Relaxed structures: GaSb/In0.0625Ga0.9375Sb on In0.0625Ga0.9375Sb(001)

Each layer is strained to the substrate's lattice, and an alloy is one quasirandom cell.

Bulk GaSb, strained in its (001) plane (GaSb), relaxed in r2SCAN+rVV10:
{"group": "I-4m2", "cell": {"a": 4.338, "c": 6.085}, "sites": [["Ga", "2a", 0, 0, 0], ["Sb", "2d", 0, 0.5, 0.75]]}

A superlattice of the two layers (46 Ga, 2 In and 48 Sb atoms), relaxed in r2SCAN:
96
Lattice="8.6762 0 0 0 8.6762 0 0 0 36.67" pbc="T T T"
Ga 0 0 0.741
Ga 4.338 0 0.748
Ga 0 4.338 0.745
Ga 4.338 4.338 0.803
Sb 2.167 0 2.27
Sb 6.509 0 2.27
Sb 2.155 4.338 2.29
Sb 6.521 4.338 2.29
Ga 2.164 2.164 3.8
Ga 6.512 2.164 3.8
Ga 2.164 6.512 3.8
Ga 6.512 6.512 3.8
Sb 0 2.166 5.324
Sb 4.338 2.168 5.317
Sb 0 6.51 5.324
Sb 4.338 6.508 5.317
Ga 0 0 6.842
Ga 4.338 0 6.839
Ga 0 4.338 6.841
Ga 4.338 4.338 6.84
Sb 2.167 0 8.359
Sb 6.509 0 8.359
Sb 2.168 4.338 8.364
Sb 6.508 4.338 8.364
Ga 2.165 2.165 9.882
Ga 6.511 2.165 9.882
Ga 2.165 6.511 9.882
Ga 6.511 6.511 9.882
Sb 0 2.167 11.412
Sb 4.338 2.157 11.394
Sb 0 6.51 11.412
Sb 4.338 6.519 11.394
Ga 0 0 12.942
Ga 4.338 0 12.936
Ga 0 4.338 12.933
Ga 4.338 4.338 12.883
Sb 2.195 4.338 14.42
Sb 6.481 4.338 14.42
Sb 2.172 0 14.464
Sb 6.504 0 14.464
Ga 2.192 2.189 15.962
Ga 6.484 2.189 15.962
Ga 2.192 6.487 15.962
Ga 6.484 6.487 15.962
Sb 0 2.257 17.432
Sb 0 6.419 17.432
Sb 4.338 2.171 17.522
Sb 4.338 6.505 17.522
In 0 0 19.041
Ga 4.338 0 19.05
Ga 0 4.338 19.039
Ga 4.338 4.338 19.05
Sb 2.168 4.338 20.574
Sb 6.509 4.338 20.574
Sb 2.254 0 20.655
Sb 6.422 0 20.655
Ga 2.185 2.188 22.13
Ga 6.491 2.188 22.13
Ga 2.185 6.488 22.13
Ga 6.491 6.488 22.13
Sb 0 2.169 23.637
Sb 0 6.507 23.637
Sb 4.338 2.183 23.662
Sb 4.338 6.493 23.662
Ga 0 0 25.167
Ga 4.338 0 25.172
Ga 0 4.338 25.164
Ga 4.338 4.338 25.17
Sb 2.169 0 26.699
Sb 6.508 0 26.699
Sb 2.181 4.338 26.677
Sb 6.495 4.338 26.677
Ga 2.187 2.184 28.208
Ga 6.489 2.184 28.208
Ga 2.187 6.493 28.208
Ga 6.489 6.493 28.208
Sb 0 2.251 29.688
Sb 0 6.426 29.688
Sb 4.338 2.168 29.765
Sb 4.338 6.509 29.765
In 0 0 31.309
Ga 4.338 0 31.3
Ga 0 4.338 31.29
Ga 4.338 4.338 31.291
Sb 2.171 4.338 32.822
Sb 6.505 4.338 32.822
Sb 2.261 0 32.916
Sb 6.416 0 32.916
Ga 2.191 2.194 34.387
Ga 6.486 2.194 34.387
Ga 2.191 6.483 34.387
Ga 6.486 6.483 34.387
Sb 0 2.172 35.886
Sb 4.338 2.197 35.931
Sb 0 6.504 35.886
Sb 4.338 6.479 35.931
